Relaxed structures from a DFT study of a free-standing (100) film of 6 cation layers cut from polar orthorhombic (Pca21) HfO2; polar axis c, with 3 H2O taken up on each face per 25 Å² cell

They can include metastable forms, forms that only their symmetry keeps from distorting, and reference structures, such as a clean host or a free molecule. Many lattices were held, and may come from another functional. Learned potentials proposed many of the starting structures, and made any amorphous part.

A film (12 H, 12 Hf and 30 O atoms), relaxed in r2SCAN+rVV10:
54
Lattice="5.0147 0 0 0 5.0381 0 0 0 34.3" pbc="T T F"
H 4.494 1.091 7.016
O 0.354 1.28 7.369
H 0.306 2.233 7.722
H 0.675 4.233 7.874
O 0.391 3.566 8.512
H 2.318 1.88 8.682
H 0.424 0.814 9.031
H 3.669 4.311 9.018
O 2.656 2.408 9.41
O 2.995 4.921 9.378
O 0.488 0.705 10.011
Hf 1.38 3.788 10.37
Hf 3.656 1.241 10.849
O 4.673 3.124 11.24
O 2.27 5.016 11.878
O 2.343 2.51 11.997
O 4.657 0.575 12.556
Hf 3.697 3.768 13.044
Hf 1.371 1.247 13.406
O 0.389 3.085 13.9
O 2.748 5.022 14.462
O 2.736 2.504 14.606
O 0.398 0.565 15.157
Hf 1.371 3.764 15.663
Hf 3.698 1.244 16.01
O 4.674 3.082 16.518
O 2.328 5.021 17.07
O 2.328 2.502 17.216
O 4.674 0.563 17.766
Hf 3.698 3.762 18.275
Hf 1.371 1.244 18.622
O 0.399 3.082 19.128
O 2.737 5.022 19.68
O 2.749 2.501 19.823
O 0.39 0.564 20.384
Hf 1.372 3.764 20.88
Hf 3.698 1.247 21.241
O 4.658 3.092 21.729
O 2.344 5.027 22.288
O 2.271 2.494 22.407
O 4.675 0.603 23.045
Hf 3.658 3.758 23.436
Hf 1.381 1.266 23.916
O 0.489 3.222 24.275
O 2.996 2.399 24.906
O 2.658 4.925 24.874
H 3.67 1.79 25.266
H 0.426 3.33 25.255
H 2.322 4.398 25.604
O 0.393 1.044 25.774
H 0.677 1.712 26.411
H 0.313 4.75 26.564
O 0.363 3.797 26.919
H 4.507 3.611 27.284

A film (12 H, 12 Hf and 30 O atoms), relaxed in r2SCAN+rVV10:
54
Lattice="5.0147 0 0 0 5.0381 0 0 0 34.5" pbc="T T F"
H 1.59 0.809 6.997
O 0.762 0.842 7.486
H 0.619 4.933 7.803
H 0.354 2.814 8.252
O 0.37 3.636 8.758
H 2.329 1.848 8.909
H 0.574 0.874 9.301
H 3.692 4.323 9.253
O 2.639 2.396 9.636
O 3.013 4.91 9.643
O 0.501 0.707 10.258
Hf 1.387 3.779 10.6
Hf 3.658 1.246 11.093
O 4.681 3.122 11.492
O 2.273 5.019 12.123
O 2.344 2.516 12.226
O 4.661 0.577 12.791
Hf 3.702 3.771 13.282
Hf 1.375 1.25 13.644
O 0.395 3.089 14.141
O 2.754 5.027 14.703
O 2.743 2.507 14.839
O 0.404 0.569 15.393
Hf 1.377 3.768 15.9
Hf 3.703 1.248 16.248
O 4.68 3.088 16.755
O 2.333 5.026 17.308
O 2.334 2.507 17.451
O 4.681 0.568 18.003
Hf 3.705 3.768 18.512
Hf 1.378 1.249 18.859
O 0.406 3.089 19.365
O 2.744 5.027 19.917
O 2.756 2.507 20.059
O 0.397 0.571 20.621
Hf 1.379 3.77 21.116
Hf 3.706 1.253 21.477
O 4.665 3.099 21.965
O 2.351 5.034 22.525
O 2.278 2.501 22.643
O 4.682 0.611 23.281
Hf 3.665 3.765 23.672
Hf 1.388 1.273 24.151
O 0.497 3.23 24.509
O 3.003 2.407 25.143
O 2.665 4.933 25.112
H 3.677 1.797 25.503
H 0.434 3.339 25.488
H 2.327 4.405 25.84
O 0.399 1.053 26.008
H 0.685 1.719 26.647
H 0.316 4.758 26.796
O 0.365 3.805 27.149
H 4.506 3.615 27.503

A film (12 H, 12 Hf and 30 O atoms), relaxed in r2SCAN+rVV10:
54
Lattice="5.0147 0 0 0 5.0381 0 0 0 34.8" pbc="T T F"
H 4.941 0.963 6.981
O 0.721 0.837 7.509
H 0.662 4.919 7.823
H 0.486 2.794 8.279
O 0.398 3.621 8.767
H 2.35 1.847 8.906
H 0.479 0.844 9.306
H 3.676 4.3 9.271
O 2.636 2.382 9.654
O 3.009 4.9 9.659
O 0.488 0.693 10.271
Hf 1.386 3.772 10.619
Hf 3.653 1.238 11.112
O 4.677 3.114 11.509
O 2.266 5.015 12.141
O 2.339 2.51 12.245
O 4.655 0.571 12.812
Hf 3.697 3.765 13.301
Hf 1.369 1.244 13.663
O 0.389 3.083 14.16
O 2.748 5.021 14.722
O 2.737 2.502 14.858
O 0.398 0.564 15.412
Hf 1.37 3.763 15.919
Hf 3.696 1.243 16.267
O 4.673 3.082 16.775
O 2.326 5.021 17.328
O 2.326 2.502 17.469
O 4.672 0.563 18.023
Hf 3.696 3.762 18.53
Hf 1.37 1.244 18.878
O 0.397 3.083 19.385
O 2.737 5.021 19.939
O 2.748 2.502 20.075
O 0.389 0.565 20.637
Hf 1.369 3.763 21.134
Hf 3.697 1.246 21.496
O 4.655 3.09 21.985
O 2.339 5.029 22.551
O 2.265 2.496 22.656
O 4.676 0.595 23.287
Hf 3.652 3.757 23.684
Hf 1.385 1.253 24.177
O 0.487 3.213 24.526
O 3.008 2.382 25.138
O 2.636 4.902 25.143
H 3.674 1.782 25.526
H 0.478 3.363 25.491
H 2.35 4.367 25.891
O 0.397 1.102 26.03
H 0.486 0.276 26.519
H 0.664 2.399 26.973
O 0.724 3.356 27.288
H 4.946 3.481 27.819
